Relaxed structures: Fm-3m MgO(100) on C2/m AlNbO4(001)

8 cells of MgO(100) on 3 of AlNbO4(001), with [010] along [1-30]; the film is strained by +2.3% and −4.8% in the plane and +0.8% along its normal. The learned potential PET-MAD placed the film on the substrate, for up to three pairs of terminations. DFT then relaxed up to 6 Å on each side of the interface, with the rest of the substrate held and the rest of the film rigid, and the same atoms of each slab alone.

The interface (18 Al, 72 Mg, 18 Nb and 144 O atoms), relaxed in r2SCAN+rVV10:
252
Lattice="-5.6323 -6.0536 0 5.6323 -6.0536 0 0 0 50.4" pbc="T T F"
O -1.879 -10.065 7.366
O 1.876 -10.065 7.366
O -0.001 -4.011 7.366
O -3.755 -7.833 7.499
O 0 -7.834 7.499
O 3.755 -7.834 7.499
O -1.877 -6.278 7.622
O 1.878 -6.278 7.622
O 0 -0.225 7.622
Al -1.877 -8.267 7.746
Al 1.878 -8.267 7.746
Al 0.001 -2.213 7.746
Nb -3.755 -5.75 8.013
Nb -0.001 -5.75 8.013
Nb 3.754 -5.75 8.013
O -1.879 -8.369 9.536
O 1.876 -8.369 9.536
O -0.001 -2.315 9.536
O -3.756 -5.618 9.801
O -0.001 -5.618 9.801
O 3.754 -5.618 9.801
Nb -1.88 -8.224 11.319
Nb 1.875 -8.224 11.319
Nb -0.003 -2.171 11.319
O -3.756 -7.699 11.517
O -0.002 -7.699 11.517
O 3.753 -7.699 11.517
Al -3.755 -5.762 11.652
Al 0 -5.762 11.652
Al 3.755 -5.762 11.652
O -1.879 -9.992 11.907
O 1.876 -9.992 11.907
O -1.877 -6.107 11.875
O 1.878 -6.106 11.875
O -0.001 -3.939 11.907
O 0.001 -0.053 11.875
O -1.877 -8.058 13.602
O 1.877 -8.058 13.602
O -3.755 -5.881 13.633
O 0 -5.881 13.633
O 3.755 -5.881 13.633
O 0 -2.005 13.602
Al -1.877 -6.231 13.843
Al 1.877 -6.231 13.843
Al 0 -0.178 13.843
O 0 -10.35 14.011
O -1.877 -4.296 14.011
O 1.877 -4.296 14.011
Nb -1.877 -9.824 14.218
Nb 1.877 -9.824 14.218
Nb 0 -3.77 14.218
O -1.877 -6.386 15.67
O 1.877 -6.386 15.67
O 0 -0.332 15.67
O -1.877 -9.683 16.005
O 1.877 -9.683 16.005
O 0 -3.629 16.005
Nb -1.877 -6.245 17.457
Nb 1.877 -6.245 17.457
Nb 0 -0.191 17.457
O -3.755 -5.719 17.664
O 0 -5.719 17.664
O 3.755 -5.719 17.664
Al -1.877 -9.837 17.832
Al 1.877 -9.837 17.832
Al 0 -3.784 17.832
O 0 -10.188 18.042
O -1.877 -4.134 18.042
O 1.877 -4.134 18.042
O -1.877 -8.01 18.073
O 1.877 -8.01 18.073
O 0 -1.957 18.073
O 0.008 -0.035 19.74
O 1.915 -9.926 19.763
O -1.884 -6.073 19.764
O 1.88 -6.084 19.774
O -0.033 -3.866 19.752
O -1.879 -9.991 19.854
Al 0.029 -10.31 19.973
Al 1.831 -4.266 20.025
Al -1.873 -4.24 20.024
O -0.013 -8.394 20.095
O 1.907 -2.366 20.171
O -1.868 -2.262 20.338
Nb -1.863 -7.845 20.371
Nb 1.852 -7.847 20.404
Nb 0.037 -1.781 20.399
O 0.351 -10.513 21.753
O 1.32 -4.493 21.827
O -1.862 -4.382 21.868
O 1.558 -7.683 22.164
O -1.765 -7.627 22.15
O 0.364 -1.533 22.152
O 3.516 -4.472 22.975
Nb -0.406 -10.547 23.367
Nb 1.492 -4.551 23.595
Nb -1.838 -4.444 23.655
Al 1.382 -7.748 23.997
Al -1.806 -7.547 23.975
O -2.887 -6.046 24.036
O -0.286 -5.806 23.966
Al 0.75 -1.625 23.958
O -0.253 -8.674 24.076
O -0.182 -3.231 24.083
O 2.278 -2.644 24.059
O 2.507 -9.171 24.153
O 2.241 -6.195 24.162
O 5.518 -6.149 24.211
O -1.702 -7.521 25.932
O 1.129 -7.58 26.029
Mg 2.61 -6.057 26.131
Mg -3.171 -5.976 26.09
Mg -0.247 -5.989 26.059
O -1.694 -4.525 26.115
O 1.172 -4.511 26.112
Mg 2.527 -3.006 26.137
O 1.078 -1.504 26.058
Mg -0.27 -9.079 26.179
Mg 2.548 -9.079 26.203
Mg 5.311 -6.029 26.198
O 3.955 -4.482 26.154
Mg -0.324 -3.013 26.173
O 1.098 -10.558 26.258
O 3.939 -7.569 26.303
O -3.095 -6.053 28.24
O -0.282 -6.044 28.21
Mg 1.135 -4.524 28.243
O 2.537 -2.976 28.237
Mg 1.118 -10.572 28.28
O 2.525 -9.066 28.303
O -0.297 -9.015 28.266
Mg 3.939 -7.55 28.295
Mg -1.694 -7.526 28.269
Mg 1.132 -7.538 28.265
O 2.522 -6.024 28.276
O 5.35 -6.031 28.309
Mg -1.694 -4.533 28.259
Mg 3.94 -4.509 28.259
O -0.27 -3.031 28.279
Mg 1.113 -1.49 28.261
O 1.123 -10.57 30.387
Mg 2.532 -9.06 30.386
Mg -0.285 -9.05 30.382
O -1.692 -7.537 30.379
O 1.122 -7.538 30.382
O 3.941 -7.547 30.393
Mg -3.103 -6.033 30.382
Mg -0.28 -6.029 30.381
Mg 2.533 -6.027 30.381
Mg 5.347 -6.03 30.387
O -1.69 -4.529 30.376
O 1.126 -4.519 30.376
O 3.938 -4.507 30.378
Mg -0.281 -3.011 30.38
Mg 2.531 -3 30.378
O 1.127 -1.494 30.381
Mg 1.125 -10.57 32.496
O -0.283 -9.057 32.496
O 2.533 -9.057 32.496
Mg -1.691 -7.543 32.496
Mg 1.125 -7.543 32.496
Mg 3.941 -7.543 32.496
O -3.099 -6.03 32.496
O -0.283 -6.03 32.496
O 2.533 -6.03 32.496
O 5.349 -6.03 32.496
Mg -1.691 -4.516 32.496
Mg 1.125 -4.516 32.496
Mg 3.941 -4.516 32.496
O -0.283 -3.003 32.496
O 2.533 -3.003 32.496
Mg 1.125 -1.49 32.496
O 1.125 -10.57 34.604
Mg -0.283 -9.057 34.604
Mg 2.533 -9.057 34.604
O -1.691 -7.543 34.604
O 1.125 -7.543 34.604
O 3.941 -7.543 34.604
Mg -3.099 -6.03 34.604
Mg -0.283 -6.03 34.604
Mg 2.533 -6.03 34.604
Mg 5.349 -6.03 34.604
O -1.691 -4.516 34.604
O 1.125 -4.516 34.604
O 3.941 -4.516 34.604
Mg -0.283 -3.003 34.604
Mg 2.533 -3.003 34.604
O 1.125 -1.49 34.604
Mg 1.125 -10.57 36.712
O -0.283 -9.057 36.712
O 2.533 -9.057 36.712
Mg -1.691 -7.543 36.712
Mg 1.125 -7.543 36.712
Mg 3.941 -7.543 36.712
O -3.099 -6.03 36.712
O -0.283 -6.03 36.712
O 2.533 -6.03 36.712
O 5.349 -6.03 36.712
Mg -1.691 -4.516 36.712
Mg 1.125 -4.516 36.712
Mg 3.941 -4.516 36.712
O -0.283 -3.003 36.712
O 2.533 -3.003 36.712
Mg 1.125 -1.49 36.712
O 1.123 -10.57 38.806
Mg -0.285 -9.057 38.823
Mg 2.531 -9.057 38.823
O -1.693 -7.544 38.806
O 1.123 -7.544 38.806
O 3.939 -7.544 38.806
Mg -3.101 -6.03 38.823
Mg -0.285 -6.03 38.823
Mg 2.531 -6.03 38.823
Mg 5.348 -6.03 38.823
O -1.693 -4.517 38.806
O 1.123 -4.517 38.806
O 3.939 -4.517 38.806
Mg -0.285 -3.003 38.823
Mg 2.531 -3.003 38.823
O 1.123 -1.49 38.806
Mg 1.122 -10.57 40.927
O -0.287 -9.057 40.91
O 2.53 -9.057 40.91
Mg -1.694 -7.544 40.927
Mg 1.122 -7.544 40.927
Mg 3.938 -7.544 40.927
O -3.103 -6.03 40.91
O -0.287 -6.03 40.91
O 2.53 -6.03 40.91
O 5.346 -6.03 40.91
Mg -1.694 -4.517 40.927
Mg 1.122 -4.517 40.927
Mg 3.938 -4.517 40.927
O -0.287 -3.004 40.91
O 2.53 -3.004 40.91
Mg 1.122 -1.49 40.927
O 1.122 -10.571 43.041
Mg -0.286 -9.057 43.027
Mg 2.53 -9.057 43.027
O -1.694 -7.544 43.041
O 1.122 -7.544 43.041
O 3.938 -7.544 43.041
Mg -3.103 -6.03 43.027
Mg -0.287 -6.031 43.027
Mg 2.53 -6.03 43.027
Mg 5.346 -6.03 43.027
O -1.694 -4.517 43.041
O 1.122 -4.517 43.041
O 3.938 -4.517 43.041
Mg -0.287 -3.004 43.027
Mg 2.53 -3.004 43.027
O 1.122 -1.49 43.041

The strained slab of Fm-3m MgO(100) alone (72 Mg and 72 O atoms), relaxed in r2SCAN+rVV10:
144
Lattice="-5.6323 -6.0536 0 5.6323 -6.0536 0 0 0 30.24" pbc="T T F"
O 1.139 -10.568 6.648
O -1.677 -7.541 6.648
O 1.139 -7.541 6.648
O 3.955 -7.541 6.648
O -1.677 -4.515 6.648
O 1.139 -4.515 6.648
O 3.955 -4.515 6.648
O 1.139 -1.488 6.648
Mg -0.269 -9.055 6.687
Mg 2.547 -9.055 6.687
Mg -3.085 -6.028 6.687
Mg -0.269 -6.028 6.687
Mg 2.547 -6.028 6.687
Mg 5.363 -6.028 6.687
Mg -0.269 -3.001 6.687
Mg 2.547 -3.001 6.687
Mg 1.139 -10.568 8.781
O -0.269 -9.055 8.787
O 2.547 -9.055 8.787
Mg -1.677 -7.541 8.781
Mg 1.139 -7.541 8.781
Mg 3.955 -7.541 8.781
O -3.085 -6.028 8.787
O -0.269 -6.028 8.787
O 2.547 -6.028 8.787
O 5.363 -6.028 8.787
Mg -1.677 -4.515 8.781
Mg 1.139 -4.515 8.781
Mg 3.955 -4.515 8.781
O -0.269 -3.001 8.787
O 2.547 -3.001 8.787
Mg 1.139 -1.488 8.781
O 1.139 -10.568 10.898
Mg -0.269 -9.055 10.899
Mg 2.547 -9.055 10.899
O -1.677 -7.541 10.898
O 1.139 -7.541 10.898
O 3.955 -7.541 10.898
Mg -3.085 -6.028 10.899
Mg -0.269 -6.028 10.899
Mg 2.547 -6.028 10.899
Mg 5.364 -6.028 10.899
O -1.677 -4.515 10.898
O 1.139 -4.515 10.898
O 3.955 -4.515 10.898
Mg -0.269 -3.001 10.899
Mg 2.547 -3.001 10.899
O 1.139 -1.488 10.898
Mg 1.14 -10.568 13.012
O -0.268 -9.055 13.012
O 2.548 -9.055 13.012
Mg -1.676 -7.541 13.012
Mg 1.14 -7.541 13.012
Mg 3.956 -7.541 13.012
O -3.085 -6.028 13.012
O -0.269 -6.028 13.012
O 2.548 -6.028 13.012
O 5.364 -6.028 13.012
Mg -1.677 -4.515 13.012
Mg 1.14 -4.515 13.012
Mg 3.956 -4.515 13.012
O -0.269 -3.001 13.012
O 2.548 -3.001 13.012
Mg 1.14 -1.488 13.012
O 1.14 -10.568 15.12
Mg -0.268 -9.055 15.12
Mg 2.548 -9.055 15.12
O -1.676 -7.541 15.12
O 1.14 -7.541 15.12
O 3.956 -7.541 15.12
Mg -3.085 -6.028 15.12
Mg -0.269 -6.028 15.12
Mg 2.548 -6.028 15.12
Mg 5.364 -6.028 15.12
O -1.677 -4.515 15.12
O 1.14 -4.515 15.12
O 3.956 -4.515 15.12
Mg -0.269 -3.001 15.12
Mg 2.548 -3.001 15.12
O 1.14 -1.488 15.12
Mg 1.14 -10.568 17.228
O -0.268 -9.055 17.228
O 2.548 -9.055 17.228
Mg -1.676 -7.541 17.228
Mg 1.14 -7.541 17.228
Mg 3.956 -7.541 17.228
O -3.085 -6.028 17.228
O -0.269 -6.028 17.228
O 2.548 -6.028 17.228
O 5.364 -6.028 17.228
Mg -1.677 -4.515 17.228
Mg 1.14 -4.515 17.228
Mg 3.956 -4.515 17.228
O -0.269 -3.001 17.228
O 2.548 -3.001 17.228
Mg 1.14 -1.488 17.228
O 1.138 -10.569 19.321
Mg -0.27 -9.055 19.339
Mg 2.546 -9.055 19.339
O -1.678 -7.542 19.321
O 1.138 -7.542 19.321
O 3.954 -7.542 19.321
Mg -3.086 -6.028 19.339
Mg -0.27 -6.028 19.339
Mg 2.546 -6.028 19.339
Mg 5.362 -6.028 19.339
O -1.678 -4.515 19.321
O 1.138 -4.515 19.321
O 3.954 -4.515 19.321
Mg -0.27 -3.002 19.339
Mg 2.546 -3.002 19.339
O 1.138 -1.488 19.321
Mg 1.137 -10.569 21.443
O -0.272 -9.055 21.425
O 2.544 -9.055 21.425
Mg -1.679 -7.542 21.443
Mg 1.137 -7.542 21.443
Mg 3.953 -7.542 21.443
O -3.088 -6.029 21.425
O -0.272 -6.029 21.425
O 2.544 -6.029 21.425
O 5.36 -6.029 21.425
Mg -1.679 -4.515 21.443
Mg 1.137 -4.515 21.443
Mg 3.953 -4.515 21.443
O -0.272 -3.002 21.425
O 2.544 -3.002 21.425
Mg 1.137 -1.488 21.443
Mg -0.272 -9.056 23.542
Mg 2.544 -9.056 23.542
Mg -3.088 -6.029 23.542
Mg -0.272 -6.029 23.542
Mg 2.544 -6.029 23.542
Mg 5.361 -6.029 23.542
Mg -0.272 -3.002 23.542
Mg 2.544 -3.002 23.542
O 1.136 -10.569 23.556
O -1.68 -7.542 23.556
O 1.136 -7.542 23.556
O 3.953 -7.542 23.556
O -1.68 -4.515 23.556
O 1.136 -4.515 23.556
O 3.953 -4.515 23.556
O 1.136 -1.488 23.556
